Relaxed point defects in Be2GeSiAs4 (I-4)

Each is one defect in a periodic cell, named by the atoms that it adds and removes. Nearby atoms may have rearranged, and its site needn't be the most stable one. Unless it was free, the lattice is the bulk crystal's, which may come from another functional.

One interstitial As atom (As25Be12Ge6Si6, charge +2, atomic moments summing to 0.6 μB), loosely relaxed in r2SCAN:
49
Lattice="2.684 -8.0519 -5.372 2.684 8.0519 -5.372 8.0519 -2.684 5.372" pbc="T T T"
Be 5.418 -2.603 -8.084
Si 7.968 0.124 -7.995
As 4.089 -3.77 -6.713
As 6.74 -1.41 -6.727
As 4.002 1.489 -6.735
Ge 5.387 -5.302 -5.366
Be 2.703 -2.639 -5.379
Be 8.043 -2.613 -5.372
Ge 5.336 0.014 -5.366
Be 7.967 2.62 -5.445
Be 2.688 2.688 -5.381
Ge 5.32 5.33 -5.416
Ge 10.679 0.099 -5.313
As 3.878 -6.679 -4.024
As 6.845 -3.935 -3.996
As 12.209 -3.941 -4.008
As 3.89 -1.351 -3.989
As 9.27 -1.355 -3.998
As 6.799 1.374 -4.004
As 3.882 4.017 -4.007
Be 2.684 -5.363 -2.684
Be 8.082 -5.284 -2.694
Si 5.363 -2.645 -2.697
Si 10.755 -2.643 -2.692
Be 2.674 0.004 -2.688
Be 8.045 0.019 -2.699
Si 5.305 2.666 -2.724
Be 8.039 4.492 -2.724
Si 10.815 2.593 -2.637
As 6.703 -6.525 -1.4
As 4.063 -4.121 -1.384
As 9.466 -4.109 -1.376
As 1.304 -1.216 -1.387
As 6.67 -1.191 -1.382
As 9.412 1.211 -1.352
As 4.005 1.263 -1.395
As 6.57 4.055 -1.293
As 9.583 -9.27 -1.202
Be 5.406 0.145 -0.09
Ge 8.107 -2.625 -0.036
Be 0.036 -0.032 0.006
Ge 8.09 2.7 0.025
As 6.788 -4.339 1.198
As 3.879 -0.994 1.163
As 9.577 -6.679 1.373
As 9.53 -1.268 1.407
As 6.617 1.39 1.387
As 6.05 -1.654 1.913
Si 8.167 0.173 2.709

One interstitial As atom (As25Be12Ge6Si6, charge -2, atomic moments summing to 0.5 μB), loosely relaxed in r2SCAN:
49
Lattice="2.684 -8.0519 -5.372 2.684 8.0519 -5.372 8.0519 -2.684 5.372" pbc="T T T"
Be 5.395 2.702 -7.994
Be 5.429 -2.646 -7.896
Si 8.069 -0.014 -7.898
As 4.049 -3.961 -6.616
As 6.8 -1.474 -6.566
As 3.991 1.545 -6.636
Be 2.743 -2.693 -5.352
Be 2.729 -8.049 -5.336
Ge 5.413 -5.398 -5.255
Be 8.128 -2.767 -5.327
Ge 5.354 0.026 -5.324
Be 7.996 2.73 -5.27
As 9.363 -1.465 -4.033
As 3.899 -1.358 -3.959
As 6.763 1.421 -3.965
As 3.76 4.091 -4.046
As 3.94 -6.78 -3.891
As 10.807 -5.659 -3.851
As 6.882 -4.013 -3.922
As 12.4 -3.827 -3.764
Be 8.141 -0.059 -2.844
Si 5.243 2.812 -2.77
Si 5.385 -2.673 -2.661
Be 2.655 0.055 -2.69
Be 7.98 -5.428 -2.571
Si 10.803 -2.639 -2.588
As 9.506 1.166 -1.582
As 6.784 -1.232 -1.454
As 6.639 4.19 -1.472
As 1.326 -1.179 -1.359
As 4.039 1.288 -1.413
As 9.508 -9.522 -1.298
As 9.449 -4.177 -1.342
As 4.056 -4.095 -1.301
As 6.62 -6.568 -1.164
Ge 7.467 2.064 -0.685
Be 5.855 0.504 -0.473
Ge 8.112 -8.066 0.047
Ge 8.083 -2.667 0.013
Be 10.652 0.073 -0.013
Ge 2.681 -2.599 0.079
As 9.579 -6.657 1.391
As 6.598 -4.01 1.401
As 9.483 -1.238 1.375
As 4.201 -1.218 1.503
As 5.901 0.787 1.676
Si 8.097 -5.331 2.656
Si 8.012 0.124 2.65
Be 5.415 -2.642 2.751

One interstitial Be atom (As24Be13Ge6Si6, charge +2), relaxed in r2SCAN:
49
Lattice="2.684 -8.0519 -5.372 2.684 8.0519 -5.372 8.0519 -2.684 5.372" pbc="T T T"
Be 5.384 -2.713 -8.059
Si 8.055 -0.005 -8.053
As 4.031 -3.978 -6.71
As 6.718 -1.45 -6.739
As 4.019 1.492 -6.738
Be 2.694 -2.681 -5.386
Be 8.036 -2.678 -5.399
Ge 5.368 0.016 -5.369
Ge 5.439 -5.422 -5.29
As 3.899 -6.751 -3.984
As 6.852 -3.966 -3.988
As 12.13 -3.994 -3.98
As 3.924 -1.388 -4.016
As 9.243 -1.343 -4.041
As 6.824 1.392 -4.011
As 3.9 3.993 -4.024
Be 8.06 -5.35 -2.677
Be 10.734 -5.368 -2.704
Be 2.696 -5.344 -2.7
Si 5.364 -2.683 -2.671
Si 10.701 -2.575 -2.685
Be 2.696 -0.038 -2.69
Be 8.045 0.02 -2.711
Si 5.355 2.691 -2.71
As 6.695 -6.588 -1.376
As 4.058 -4.144 -1.364
As 1.32 -1.234 -1.363
As 6.688 -1.201 -1.373
As 4.057 1.225 -1.379
As 9.445 1.207 -1.396
As 6.649 4.163 -1.393
As 9.401 -9.537 -1.342
As 9.41 -4.057 -1.343
Ge 8.053 2.688 -0.121
Ge 8.054 -8.031 0
Be 5.369 -5.376 -0.03
Ge 2.694 -2.684 -0.002
Be 0.051 0.012 -0.034
Be 5.323 -0.032 -0.031
Be 10.741 0.002 -0.02
Ge 7.974 -2.638 0.072
As 9.521 -6.662 1.355
As 6.568 -4.087 1.376
As 4.142 -1.307 1.378
As 9.555 -1.334 1.36
As 6.661 1.303 1.387
Si 8.066 -5.362 2.674
Be 5.368 -2.688 2.672
Si 8.095 -0.094 2.71

One interstitial Si atom (As24Be12Ge6Si7, charge +4), loosely relaxed in r2SCAN:
49
Lattice="2.684 -8.0519 -5.372 2.684 8.0519 -5.372 8.0519 -2.684 5.372" pbc="T T T"
Be 5.394 -2.636 -8.029
Si 8.043 0.013 -8.05
As 4.05 -3.881 -6.718
As 6.728 -1.4 -6.709
As 3.989 1.519 -6.692
Be 2.704 -8.021 -5.36
Ge 5.349 -5.391 -5.361
Be 8.035 -2.594 -5.359
Be 8.056 2.646 -5.372
Ge 5.372 0.043 -5.347
Ge 10.738 0.022 -5.34
Be 2.75 2.776 -5.337
As 6.866 -4.01 -4.074
As 3.908 -6.739 -3.981
As 3.94 -1.414 -4.043
As 9.271 -1.328 -3.953
As 6.806 1.411 -3.957
As 3.92 4.065 -3.966
As 12.244 -3.895 -3.913
Si 5.319 -2.824 -2.817
Be 2.709 -5.371 -2.664
Be 8.05 0.068 -2.684
Si 5.362 2.738 -2.669
Si 10.744 -2.602 -2.649
Be 2.842 -0.131 -2.63
Be 7.876 -5.21 -2.534
As 6.69 -6.614 -1.355
As 9.472 -4.155 -1.389
As 6.56 -1.326 -1.361
As 4.046 1.263 -1.384
As 9.472 1.467 -1.358
As 6.629 4.255 -1.367
As 9.395 -9.529 -1.315
As 4.072 -4.157 -1.334
As 1.339 -1.19 -1.341
Si 8.27 -0.136 -0.17
Be 10.747 -5.396 -0.028
Ge 7.979 -2.866 0.023
Ge 2.716 -2.667 0.003
Be 5.228 -0.038 -0.033
Ge 8.081 2.958 0.02
As 6.83 1.142 1.177
As 9.586 -6.701 1.347
As 6.532 -4.133 1.444
As 9.52 -1.383 1.44
As 4.132 -1.306 1.403
Si 8.231 -5.291 2.572
Be 5.37 -2.657 2.7
Si 8.096 -0.033 2.855

One interstitial Si atom (As24Be12Ge6Si7, charge +2), loosely relaxed in r2SCAN:
49
Lattice="2.684 -8.0519 -5.372 2.684 8.0519 -5.372 8.0519 -2.684 5.372" pbc="T T T"
Be 5.392 -2.646 -8.065
Be 5.347 2.683 -8.063
Si 8.005 0.076 -7.99
As 4.052 -3.842 -6.701
As 6.731 -1.43 -6.718
As 3.993 1.466 -6.734
Be 2.702 -2.686 -5.358
Be 8.037 -2.654 -5.367
Ge 5.35 0.015 -5.358
Be 8.015 2.672 -5.388
Ge 5.308 5.306 -5.418
Ge 5.368 -5.333 -5.338
Ge 10.705 0.038 -5.325
As 3.896 -6.723 -3.998
As 6.835 -3.954 -3.981
As 12.205 -3.968 -4.002
As 3.894 -1.36 -3.994
As 9.26 -1.375 -3.99
As 6.812 1.382 -3.991
As 3.874 3.987 -3.993
Be 8.023 -5.336 -2.68
Si 5.322 -2.689 -2.691
Si 10.754 -2.664 -2.699
Be 2.684 -0.005 -2.681
Be 8.059 0.033 -2.694
Si 5.353 2.691 -2.695
Si 10.749 2.684 -2.667
Be 8 5.317 -2.618
As 4.041 -4.161 -1.371
As 9.507 -4.21 -1.424
As 1.316 -1.213 -1.371
As 6.678 -1.239 -1.389
As 9.419 1.235 -1.37
As 4.002 1.267 -1.377
As 9.442 -9.473 -1.277
As 6.692 -6.555 -1.348
As 6.633 4.134 -1.33
Ge 8.157 -2.756 -0.072
Be 5.283 0.066 -0.06
Be 0.043 -0.021 0.013
Be 10.74 0.014 -0.033
Ge 8.085 2.723 -0.022
As 6.6 -4.091 1.348
Si 6.5 -1.309 1.329
As 9.515 -6.66 1.384
As 4.004 -1.315 1.387
As 9.539 -1.279 1.377
As 6.606 1.381 1.38
Si 8.112 0.059 2.747

One interstitial Si atom (As24Be12Ge6Si7, charge +3, atomic moments summing to 0.6 μB), loosely relaxed in r2SCAN:
49
Lattice="2.684 -8.0519 -5.372 2.684 8.0519 -5.372 8.0519 -2.684 5.372" pbc="T T T"
Be 5.403 -2.658 -8.038
Be 5.367 2.673 -8.044
As 4.057 -3.888 -6.707
As 6.742 -1.426 -6.715
As 3.997 1.48 -6.706
Be 2.716 -8.02 -5.36
Ge 5.379 -5.387 -5.353
Be 2.696 -2.707 -5.392
Be 8.041 -2.633 -5.365
Ge 5.386 0.027 -5.351
Be 2.752 2.739 -5.358
Be 8.059 2.66 -5.386
Ge 10.731 0.024 -5.343
As 3.919 -6.737 -3.981
As 6.845 -3.988 -4.026
As 3.91 -1.385 -4.037
As 9.283 -1.359 -3.978
As 6.835 1.396 -3.976
As 3.924 4.037 -3.978
As 12.26 -3.921 -3.937
Si 5.271 -2.8 -2.781
Si 5.37 -8.042 -2.675
Si 10.75 -2.639 -2.666
Be 8.063 0.019 -2.705
Si 5.384 2.72 -2.685
Be 7.966 -5.295 -2.626
Be 2.82 -0.081 -2.616
As 6.689 -6.598 -1.36
As 9.475 -4.177 -1.397
As 6.621 -1.313 -1.413
As 4.09 1.255 -1.366
As 9.492 1.377 -1.376
As 6.649 4.223 -1.372
As 9.402 -9.524 -1.312
As 4.037 -4.169 -1.339
As 1.35 -1.179 -1.338
Ge 8.015 -2.843 -0.022
Ge 2.711 -2.667 0.012
Be 5.316 -0.04 -0.017
Si 8.097 -0.008 -0.047
Ge 8.096 2.898 0.011
As 9.555 -6.68 1.363
As 6.548 -4.091 1.4
As 4.15 -1.299 1.397
As 9.493 -1.334 1.413
As 6.655 1.32 1.377
Si 8.189 -5.256 2.593
Be 5.379 -2.659 2.695
Si 8.067 0.003 2.85

One interstitial Si atom (As24Be12Ge6Si7, charge +1, atomic moments summing to 0.4 μB), loosely relaxed in r2SCAN:
49
Lattice="2.684 -8.0519 -5.372 2.684 8.0519 -5.372 8.0519 -2.684 5.372" pbc="T T T"
Be 5.394 -2.65 -8.058
Be 5.356 2.674 -8.057
Si 8.008 0.088 -7.998
As 4.035 -3.852 -6.719
As 6.74 -1.429 -6.718
As 3.986 1.474 -6.727
Be 2.708 -2.697 -5.367
Be 8.04 -2.647 -5.36
Ge 5.352 0.015 -5.357
Be 8.027 2.669 -5.381
Ge 5.303 5.311 -5.411
Ge 5.373 -5.326 -5.348
Ge 10.718 0.03 -5.327
As 3.89 -6.716 -4.004
As 6.849 -3.953 -3.979
As 12.257 -3.937 -3.988
As 3.892 -1.371 -3.997
As 9.262 -1.373 -3.977
As 6.819 1.384 -3.987
As 3.857 3.976 -3.991
Be 8.044 -5.348 -2.686
Si 5.326 -2.694 -2.685
Si 10.762 -2.673 -2.694
Be 2.676 -0.012 -2.689
Be 8.058 0.036 -2.678
Si 5.355 2.699 -2.694
Si 10.75 2.658 -2.686
Be 8.006 5.291 -2.625
As 4.047 -4.174 -1.362
As 9.51 -4.217 -1.421
As 1.3 -1.214 -1.388
As 6.658 -1.224 -1.381
As 9.414 1.242 -1.356
As 4.002 1.26 -1.395
As 9.447 -9.492 -1.283
As 6.699 -6.547 -1.346
As 6.626 4.153 -1.335
Ge 8.138 -2.75 -0.051
Be 5.282 0.096 -0.073
Be 0.059 -0.011 0.007
Be 10.726 0.013 -0.027
Ge 8.096 2.763 0.005
Si 6.41 -1.3 1.335
As 6.601 1.375 1.349
As 9.543 -6.677 1.381
As 6.592 -4.111 1.372
As 4.012 -1.295 1.384
As 9.547 -1.279 1.382
Si 8.086 0.045 2.716

One interstitial Ge atom (As24Be12Ge7Si6, charge +2), relaxed in r2SCAN:
49
Lattice="2.684 -8.0519 -5.372 2.684 8.0519 -5.372 8.0519 -2.684 5.372" pbc="T T T"
Be 5.404 -2.641 -8.068
Be 5.347 2.683 -8.062
Si 7.997 0.072 -7.994
As 4.079 -3.821 -6.678
As 6.733 -1.43 -6.711
As 3.987 1.469 -6.733
Be 8.037 -2.656 -5.365
Ge 5.348 0.015 -5.36
Be 8.007 2.662 -5.401
Ge 5.299 5.305 -5.417
Ge 5.379 -5.337 -5.33
Be 2.705 -2.681 -5.35
Ge 10.704 0.044 -5.327
As 3.895 -6.718 -3.996
As 6.834 -3.951 -3.979
As 12.215 -3.966 -4.003
As 3.891 -1.353 -3.992
As 9.263 -1.373 -3.997
As 6.808 1.383 -3.996
As 3.867 3.981 -3.998
Be 8.022 -5.328 -2.675
Si 5.318 -2.689 -2.695
Si 10.758 -2.661 -2.708
Be 2.673 -0.005 -2.68
Be 8.061 0.033 -2.706
Si 5.349 2.69 -2.697
Si 10.748 2.677 -2.673
Be 7.977 5.286 -2.61
As 6.69 -6.56 -1.357
As 4.035 -4.158 -1.372
As 9.519 -4.212 -1.429
As 1.308 -1.219 -1.375
As 6.681 -1.237 -1.422
As 9.413 1.236 -1.373
As 3.996 1.267 -1.384
As 9.457 -9.459 -1.257
As 6.628 4.121 -1.318
Ge 8.159 -2.773 -0.099
Be 5.273 0.066 -0.077
Be 0.051 -0.019 0.017
Be 10.727 0.011 -0.033
Ge 8.09 2.721 -0.012
As 6.596 -4.122 1.338
As 9.518 -6.662 1.383
As 3.973 -1.318 1.386
Ge 6.529 -1.32 1.35
As 9.533 -1.277 1.382
As 6.613 1.403 1.393
Si 8.14 0.103 2.782

One interstitial Ge atom (As24Be12Ge7Si6, charge +1, atomic moments summing to 0.4 μB), loosely relaxed in r2SCAN:
49
Lattice="2.684 -8.0519 -5.372 2.684 8.0519 -5.372 8.0519 -2.684 5.372" pbc="T T T"
Be 5.403 -2.64 -8.062
Be 5.353 2.676 -8.063
Si 8.009 0.076 -7.998
As 4.068 -3.818 -6.686
As 6.738 -1.428 -6.712
As 3.983 1.477 -6.73
Be 2.707 -2.689 -5.353
Be 8.038 -2.647 -5.358
Ge 5.346 0.017 -5.356
Be 8.014 2.663 -5.395
Ge 5.284 5.306 -5.417
Ge 5.383 -5.333 -5.337
Ge 10.713 0.036 -5.333
As 3.892 -6.722 -3.998
As 6.849 -3.947 -3.975
As 12.259 -3.937 -3.995
As 3.884 -1.362 -3.992
As 9.264 -1.373 -3.984
As 6.817 1.385 -3.991
As 3.847 3.97 -3.99
Be 8.041 -5.342 -2.685
Si 5.32 -2.692 -2.69
Si 10.766 -2.67 -2.702
Be 2.668 -0.007 -2.686
Be 8.055 0.03 -2.693
Si 5.349 2.696 -2.698
Si 10.74 2.659 -2.682
Be 7.979 5.27 -2.618
As 6.694 -6.547 -1.355
As 4.039 -4.171 -1.368
As 9.529 -4.23 -1.438
As 1.291 -1.213 -1.394
As 6.657 -1.221 -1.414
As 9.409 1.229 -1.362
As 4.002 1.258 -1.395
As 9.463 -9.476 -1.267
As 6.616 4.141 -1.326
Ge 8.156 -2.772 -0.087
Be 5.274 0.091 -0.074
Be 0.064 -0.01 0.008
Be 10.718 0.008 -0.027
Ge 8.1 2.755 0.001
As 9.533 -6.671 1.381
As 6.586 -4.138 1.358
As 3.978 -1.31 1.378
Ge 6.473 -1.317 1.354
As 9.541 -1.268 1.395
As 6.613 1.393 1.367
Si 8.13 0.096 2.767

As in place of one Be atom (As25Be11Ge6Si6, charge +3), loosely relaxed in r2SCAN:
48
Lattice="2.684 -8.0519 -5.372 2.684 8.0519 -5.372 8.0519 -2.684 5.372" pbc="T T T"
Be 5.442 -2.716 -8.038
Si 8.091 -0.049 -8.002
Be 5.305 2.72 -8.033
As 3.985 -3.878 -6.734
As 6.725 -1.457 -6.711
As 4.001 1.463 -6.728
Ge 5.439 -5.303 -5.433
Be 8.045 -2.693 -5.385
As 13.417 -2.684 -5.369
Ge 5.359 0.011 -5.351
Be 8.037 2.663 -5.392
Ge 10.681 0.039 -5.309
Ge 5.411 5.302 -5.31
As 6.84 -3.982 -3.979
As 3.898 -1.387 -4.005
As 9.242 -1.389 -4.005
As 6.831 1.375 -4.006
As 3.893 3.963 -4.004
As 4.021 -6.615 -3.907
As 12.084 -4.113 -3.899
Be 8.065 -5.363 -2.695
Si 5.366 -2.669 -2.687
Be 8.031 -0.006 -2.7
Be 2.727 0.062 -2.726
Si 5.373 2.671 -2.702
Si 10.663 2.651 -2.734
Be 8.013 5.285 -2.731
Si 10.684 -2.629 -2.639
As 9.308 -9.418 -1.477
As 1.424 -1.316 -1.465
As 6.694 -6.573 -1.372
As 4.067 -4.152 -1.378
As 9.405 -4.142 -1.358
As 6.676 -1.22 -1.37
As 4.072 1.22 -1.366
As 9.419 1.195 -1.377
As 6.654 4.143 -1.37
Ge 8.001 2.633 -0.073
Be 10.725 -5.344 -0.014
Ge 8.039 -2.669 -0.008
Be 5.378 -0.006 -0.022
Be 10.738 -0.006 -0.02
As 6.577 -4.065 1.332
As 9.519 -1.311 1.35
As 9.52 -6.652 1.362
As 4.164 -1.298 1.371
As 6.573 1.305 1.369
Si 8.111 0.043 2.631

As in place of one Be atom (As25Be11Ge6Si6, charge +1), relaxed in r2SCAN:
48
Lattice="2.684 -8.0519 -5.372 2.684 8.0519 -5.372 8.0519 -2.684 5.372" pbc="T T T"
Be 5.357 -2.703 -8.067
Si 8.087 -0.052 -8.042
As 3.991 -3.918 -6.737
As 6.732 -1.489 -6.746
As 3.83 1.31 -6.591
Ge 5.417 -5.346 -5.4
Be 8.054 -2.698 -5.388
Be 2.724 -2.639 -5.432
Ge 10.693 -0.016 -5.41
Ge 5.401 -0.039 -5.339
Be 8.092 2.636 -5.336
Ge 5.343 5.412 -5.322
As 4.068 -6.94 -4.167
As 6.845 -3.984 -3.99
As 12.19 -4.003 -4.007
As 3.917 -1.392 -3.991
As 9.259 -1.382 -4.013
As 6.834 1.379 -3.997
As 3.901 3.977 -3.999
As 2.682 -5.373 -2.706
Be 8.032 -5.397 -2.693
Si 10.683 -2.73 -2.726
Si 5.425 -2.634 -2.684
Be 2.7 0.006 -2.693
Be 8.079 0.013 -2.695
Si 5.378 2.688 -2.689
Si 10.692 2.734 -2.672
Be 8.046 5.36 -2.69
As 9.417 -9.517 -1.368
As 6.645 -6.597 -1.387
As 9.386 -4.166 -1.374
As 1.319 -1.219 -1.386
As 6.721 -1.176 -1.359
As 4.077 1.222 -1.376
As 9.424 1.238 -1.372
As 6.681 4.145 -1.367
As 4.23 -3.989 -1.188
Be 10.687 5.314 -0.063
Ge 8.048 -2.677 0.007
Be 5.373 -0.002 -0.01
Be 10.687 0.034 0.028
Ge 8.034 2.677 0.002
As 9.35 -6.476 1.21
As 6.557 -4.031 1.371
As 4.184 -1.321 1.379
As 9.506 -1.309 1.389
As 6.582 1.296 1.374
Si 8.038 -0.005 2.691

As in place of one Be atom (As25Be11Ge6Si6, charge +2, atomic moments summing to 0.5 μB), loosely relaxed in r2SCAN:
48
Lattice="2.684 -8.0519 -5.372 2.684 8.0519 -5.372 8.0519 -2.684 5.372" pbc="T T T"
Be 5.361 -2.693 -8.068
Si 8.088 -0.047 -8.024
As 4 -3.911 -6.745
As 6.734 -1.485 -6.74
As 3.859 1.331 -6.604
Ge 5.422 -5.33 -5.411
Be 8.057 -2.701 -5.39
Be 2.74 -2.647 -5.426
Ge 10.692 -0.044 -5.413
Ge 5.418 -0.04 -5.329
Be 8.091 2.625 -5.339
Ge 5.323 5.417 -5.314
As 4.035 -6.899 -4.15
As 6.847 -3.991 -3.99
As 12.191 -4.01 -4.011
As 3.909 -1.382 -3.991
As 9.255 -1.385 -4.006
As 6.838 1.376 -3.986
As 3.9 3.982 -3.993
As 2.682 -5.371 -2.698
Be 8.052 -5.392 -2.698
Si 10.692 -2.735 -2.737
Si 5.418 -2.641 -2.705
Be 2.697 0.013 -2.696
Be 8.069 0.003 -2.689
Si 5.376 2.687 -2.689
Si 10.681 2.729 -2.651
Be 8.041 5.355 -2.697
As 9.413 -9.517 -1.386
As 6.671 -6.593 -1.378
As 9.4 -4.159 -1.365
As 1.321 -1.209 -1.382
As 6.7 -1.197 -1.356
As 4.071 1.222 -1.378
As 9.411 1.23 -1.362
As 6.68 4.144 -1.371
As 4.189 -4.018 -1.21
Be 10.669 5.321 -0.06
Ge 8.055 -2.673 0
Be 5.37 0.006 -0.013
Be 10.691 0.045 0.029
Ge 8.029 2.68 -0.001
As 9.373 -6.517 1.23
As 6.576 -4.039 1.361
As 4.172 -1.305 1.375
As 9.507 -1.308 1.382
As 6.587 1.297 1.369
Si 8.046 0.004 2.686

Be in place of one As atom (As23Be13Ge6Si6, charge +1), loosely relaxed in r2SCAN:
48
Lattice="2.684 -8.0519 -5.372 2.684 8.0519 -5.372 8.0519 -2.684 5.372" pbc="T T T"
Be 5.394 -2.671 -8.075
Si 7.985 -0.041 -7.99
Be 5.152 2.921 -7.854
As 3.989 -3.85 -6.801
As 6.741 -1.523 -6.68
As 4.023 1.411 -6.749
Ge 5.237 -5.351 -5.409
Be 8.046 -2.742 -5.355
Ge 5.395 -0.022 -5.351
Ge 10.71 0.002 -5.355
Be 2.699 2.7 -5.389
Ge 5.378 5.382 -5.337
Be 4.317 -6.727 -3.983
As 6.781 -4.029 -4.01
As 12.211 -3.976 -3.995
As 3.89 -1.372 -4.019
As 9.26 -1.387 -4.004
As 6.83 1.389 -3.998
As 3.912 3.993 -4.012
Be 8.021 -5.385 -2.709
Si 5.368 -2.669 -2.718
Si 10.718 -2.681 -2.7
Be 2.709 0.037 -2.72
Be 8.049 0.002 -2.701
Si 5.369 2.697 -2.687
As 9.42 -9.443 -1.388
As 6.678 -6.606 -1.363
As 4.081 -4.128 -1.366
As 9.39 -4.138 -1.391
As 1.369 -1.209 -1.387
As 6.657 -1.2 -1.38
As 9.446 1.229 -1.388
As 4.025 1.268 -1.374
As 6.696 4.154 -1.368
Be 10.514 5.17 -0.244
Be 10.737 -5.339 -0.061
Be 5.38 -5.382 -0.011
Ge 8.043 -2.652 -0.026
Be 5.333 0.026 -0.034
Ge 8.061 2.674 -0.029
As 9.524 -6.65 1.319
As 6.589 -4.036 1.344
As 9.511 -1.291 1.35
As 6.581 1.321 1.337
As 4.145 -1.272 1.379
Si 8.06 0.047 2.643
Si 8.047 -5.336 2.675
Be 5.367 -2.685 2.677

Be in place of one As atom (As23Be13Ge6Si6, charge -3), loosely relaxed in r2SCAN:
48
Lattice="2.684 -8.0519 -5.372 2.684 8.0519 -5.372 8.0519 -2.684 5.372" pbc="T T T"
Be 5.381 -2.667 -8.057
As 6.779 -1.444 -6.751
As 4.022 -3.92 -6.74
As 3.996 1.493 -6.736
Be 8.042 -2.677 -5.378
Ge 5.375 -0.006 -5.4
Be 2.713 -7.917 -5.334
Ge 5.142 -5.529 -5.211
As 6.804 -4.004 -4.068
Be 3.917 -6.766 -3.955
As 12.257 -3.912 -4.015
As 3.903 -1.377 -4.013
As 9.292 -1.358 -4.026
As 6.831 1.395 -4.028
As 3.934 4.025 -4.023
Si 5.245 -7.954 -2.834
Be 2.7 -5.447 -2.777
Be 8.008 -5.362 -2.712
Si 5.373 -2.728 -2.724
Si 10.751 -2.658 -2.692
Be 2.694 0.009 -2.671
Be 8.055 0.006 -2.705
Si 5.356 2.683 -2.688
As 9.434 -9.536 -1.372
As 6.647 -6.626 -1.418
As 4.01 -4.189 -1.437
As 9.421 -4.139 -1.386
As 6.661 -1.228 -1.384
As 9.42 1.253 -1.366
As 6.687 4.154 -1.369
As 1.278 -1.151 -1.322
As 4.023 1.276 -1.348
Be 5.371 -5.377 -0.072
Ge 8.073 -8.009 -0.043
Be 10.743 -5.379 -0.028
Ge 8.05 -2.676 -0.009
Ge 2.738 -2.619 -0.023
Be 5.332 -0.004 -0.031
Be 10.733 0.018 -0.006
Ge 8.059 2.72 0.043
As 6.58 -4.079 1.342
As 9.534 -6.682 1.385
As 4.157 -1.283 1.42
As 9.509 -1.286 1.375
As 6.57 1.296 1.358
Si 8.083 -5.352 2.668
Be 5.379 -2.681 2.66
Si 8.042 0.016 2.703

Be in place of one Si atom (As24Be13Ge6Si5, charge -2), relaxed in r2SCAN:
48
Lattice="2.684 -8.0519 -5.372 2.684 8.0519 -5.372 8.0519 -2.684 5.372" pbc="T T T"
Be 5.391 -2.716 -8.1
Si 8.047 -0.015 -8.061
Be 5.375 2.674 -8.05
As 4.01 -3.919 -6.734
As 6.732 -1.47 -6.736
As 4.002 1.46 -6.711
Ge 5.409 -5.418 -5.41
Be 2.696 -2.69 -5.382
Be 8.096 -2.709 -5.415
Ge 10.733 -0.001 -5.368
Be 8.026 2.627 -5.358
Be 2.703 2.733 -5.355
Ge 5.432 0.036 -5.334
Ge 5.312 5.332 -5.323
As 3.912 -6.745 -4.007
As 6.826 -3.994 -4.016
As 12.193 -3.999 -3.996
As 3.92 -1.371 -4.013
As 9.272 -1.38 -3.998
As 6.78 1.434 -3.926
As 3.957 3.924 -3.929
Be 8.06 -5.376 -2.708
Si 5.36 -2.696 -2.689
Si 10.75 -2.674 -2.683
Be 2.719 0.009 -2.656
Be 8.038 0.026 -2.728
Be 5.37 2.683 -2.694
Si 10.725 2.685 -2.672
Be 8.019 5.343 -2.657
As 9.421 -9.508 -1.372
As 6.683 -6.593 -1.374
As 9.423 -4.139 -1.363
As 1.326 -1.228 -1.368
As 6.677 -1.225 -1.374
As 9.406 1.225 -1.359
As 4.116 1.276 -1.435
As 6.618 4.09 -1.435
As 4.046 -4.141 -1.342
Ge 8.043 -2.678 0.014
Be 5.317 0.005 -0.041
Ge 8.016 2.737 -0.042
As 6.593 1.304 1.34
As 9.512 -6.672 1.379
As 6.577 -4.076 1.369
As 4.14 -1.318 1.367
As 9.525 -1.304 1.376
Si 8.052 0.011 2.677
Be 8.052 -2.694 5.363

Be in place of one Si atom (As24Be13Ge6Si5, charge -1, atomic moments summing to 0.6 μB), relaxed in r2SCAN:
48
Lattice="2.684 -8.0519 -5.372 2.684 8.0519 -5.372 8.0519 -2.684 5.372" pbc="T T T"
Be 5.396 -2.727 -8.074
Si 8.053 -0.013 -8.061
As 4.01 -3.918 -6.741
As 6.738 -1.475 -6.744
As 4.006 1.457 -6.73
Ge 5.397 -5.418 -5.404
Be 2.696 -2.689 -5.379
Be 8.078 -2.712 -5.393
Be 2.693 2.708 -5.36
Be 8.039 2.654 -5.367
Ge 5.41 0.029 -5.328
Ge 5.329 5.341 -5.336
As 3.912 -6.75 -4.004
As 6.821 -4.002 -4.018
As 12.205 -3.999 -4.002
As 3.911 -1.375 -4.01
As 9.267 -1.381 -4.016
As 6.781 1.456 -3.963
As 3.962 3.905 -3.973
Be 2.694 -5.377 -2.686
Be 8.062 -5.376 -2.703
Si 5.363 -2.692 -2.696
Si 10.746 -2.681 -2.679
Be 2.711 0.014 -2.654
Be 8.028 0.026 -2.693
Si 10.731 2.691 -2.675
Be 8.028 5.351 -2.656
Be 5.351 2.689 -2.63
As 9.421 -9.51 -1.37
As 6.685 -6.592 -1.374
As 4.049 -4.142 -1.358
As 9.42 -4.141 -1.368
As 1.325 -1.227 -1.367
As 6.671 -1.223 -1.375
As 9.397 1.234 -1.367
As 4.103 1.272 -1.43
As 6.639 4.088 -1.441
Ge 8.056 -8.047 0.002
Ge 8.047 -2.677 0.006
Be 0.009 -0.008 -0.009
Be 5.318 0.009 -0.027
Ge 8.018 2.732 -0.016
As 6.593 1.3 1.347
As 9.512 -6.669 1.381
As 6.583 -4.066 1.368
As 4.144 -1.321 1.371
As 9.52 -1.306 1.369
Si 8.053 0.004 2.678
